Relaxed crystal structures

ScRu (Pm-3m), relaxed in revTPSS:
{"group": "Pm-3m", "cell": {"a": 3.178}, "sites": [["Sc", "1a", 0, 0, 0], ["Ru", "1b", 0.5, 0.5, 0.5]]}

ThSb (Pm-3m), relaxed in r2SCAN:
{"group": "Pm-3m", "cell": {"a": 3.875}, "sites": [["Th", "1a", 0, 0, 0], ["Sb", "1b", 0.5, 0.5, 0.5]]}

ThTe (Pm-3m), relaxed in r2SCAN:
{"group": "Pm-3m", "cell": {"a": 3.863}, "sites": [["Th", "1a", 0, 0, 0], ["Te", "1b", 0.5, 0.5, 0.5]]}
